FrRb2TaO4 (I-42m)

This crystal was derived from FrK2TaO4 (I-42m; itself a constructed crystal) by replacing K by Rb.

How was it computed?
The geometry is from HSE06 (our DFT code, 480 eV cutoff) under symmetry constraints. Values from r2SCAN (our DFT code), the machine-learned potential PET-MAD-S 1.6 and MS1 (VASP) follow a separate relaxation.

Computing times, on virtual CPUs of a shared Intel Xeon server
Method | k-points | One run
HSE06 (our DFT code) | 5×5×5 | 1.9 min on 4 CPUs
r2SCAN (our DFT code) | 5×5×5 | 88 s on 1 CPU
MS1 (VASP) | 5×5×5 | not given
mBJ (VASP) | 5×5×5 | not given
HISS (our DFT code) | 3×3×3 | 2.8 min on 1 CPU
HSE06+BSE (VASP) | 5×5×5 | not given
PET-MAD-S 1.6 | n/a | under 1 s on 1 CPU
One run is the wall time to compute the 8-atom cell from scratch, at fixed geometry with those k-points, plus any analysis of its bands, orbitals and charges, which differs between methods. Semilocal runs correct the energies, forces and stresses of HISS (our DFT code) for a coarse k-mesh, and a single run's time leaves them out. The time of a method with +BSE in its name includes its semilocal bands and screening, but not the run whose gap it borrows.

MS1 is a meta-GGA “made simple”, with one fitted parameter. MS1 typically makes a semiconductor's gap 0.6 eV too narrow.

What does the calculation predict?
Property | HSE06 | r2SCAN | PET-MAD-S 1.6 | MS1
Band gap (eV) | 4.73 | 3.93 | n/a | 3.84
Formation energy (eV/atom) | −2.227 | −2.392 | n/a | −2.284
Volume per atom (Å³) | 24.39 | 23.91 | 23.96 | 24.64
Harmonic-mean electron mass (m_e) | n/a | 0.457 | n/a | 0.465
Highest TO phonon at Γ (cm⁻¹) | 844 | 831 | 834 | n/a

In HSE06 the gap is direct. LDA in the program VASP disagrees on the volume per atom, giving 22.12 Å³. Excitons were added by the Bethe-Salpeter equation (HSE06+BSE, in VASP), on r2SCAN bands moved rigidly to the gap of HSE06. In tests, such excitons' binding energies lay 10 to 90% above those of published calculations. The ions are held still. In a polar crystal their screening weakens the real binding, at times severalfold if it is well under 1 eV. The equation's k-mesh and limited bands can put its refractive index 5% off, or 10% near the absorption edge. HSE06's gap is often 1 to 3 eV too narrow in a wide-gap crystal, and about 1 eV in a thin film, which puts the excitons too low by as much, and an index up to 15% too high. In HSE06+BSE, the lowest direct exciton's binding energy is 0.88 eV and the mean refractive index at 589 nm is 1.75. The binding energy counts from the smallest direct gap, and that exciton is dark or weak.

What is known of its stability?
At 0 K, HSE06 finds it unstable, with imaginary vibration at the zone centre (down to 34i cm⁻¹).

Where are the atoms?
The crystal is tetragonal (I-42m). Its primitive cell in extended XYZ format, in Å:
8
Lattice="-3.4122 3.4122 4.1902 3.4122 -3.4122 4.1902 3.4122 3.4122 -4.1902" pbc="T T T"
O 1.08 1.08 3.136
O 1.08 -1.08 5.245
O 2.333 2.333 -1.054
O -1.08 1.08 5.245
Rb 0 3.412 2.095
Rb 3.412 0 2.095
Ta 0 0 4.19
Fr 0 0 0